CuAuO2 (P21/m)

CuAuO2 was derived from AuO (C2/m; itself a constructed crystal) by making a 2 + 2 superlattice of Au and Ag (100) planes, then replacing Ag by Cu.

How was it computed?
The geometry is from rev-vdW-DF2 (VASP, 520 eV cutoff) under symmetry constraints. Values from r2SCAN+D3(BJ) (VASP) follow a separate relaxation.

Computing times, on virtual CPUs of a shared Intel Xeon server
Method | k-points | One run
rev-vdW-DF2 (VASP) | 10×5×3 | 3.4 min on 8 CPUs
r2SCAN+D3(BJ) (VASP) | 10×5×3 | 3.5 min on 16 CPUs
One run is the wall time to compute the 16-atom cell from scratch, at fixed geometry with those k-points, plus any analysis of its bands, orbitals and charges, which differs between methods.

The density of states is a broadened average over interpolated bands, and can be 20% or more from the value at the Fermi level itself.

Where are the atoms?
The crystal is monoclinic (P21/m). Its primitive cell in fractional coordinates:
a, b, c = 2.961, 5.936, 12.217 Å; α, β, γ = 97.86°, 90°, 90°
O 0 0.8062 0.0613
O 0 0.7383 0.5521
O 0.5 0.6074 0.2585
O 0.5 0.6759 0.8346
O 0.5 0.1938 0.1887
O 0.5 0.2617 0.6979
O 0 0.3241 0.4154
O 0 0.3926 0.9915
Cu 0 0.0983 0.023
Cu 0.5 0.9017 0.227
Cu 0.5 0.5977 0.0231
Cu 0 0.4023 0.2269
Au 0 0.0228 0.4761
Au 0.5 0.9772 0.7739
Au 0.5 0.53 0.4852
Au 0 0.47 0.7648

What does the calculation predict?
Property | Method and value
Formation energy (eV/atom) | rev-vdW-DF2 gives −0.343
Volume per atom (Å³) | rev-vdW-DF2 gives 13.30, r2SCAN+D3(BJ) gives 12.79
Density of states within 0.4 eV of E_F (states/eV per atom) | rev-vdW-DF2 gives 0.43, r2SCAN+D3(BJ) gives 0.36

It has no band gap in rev-vdW-DF2, and the states at the Fermi level are mainly Cu d and O p.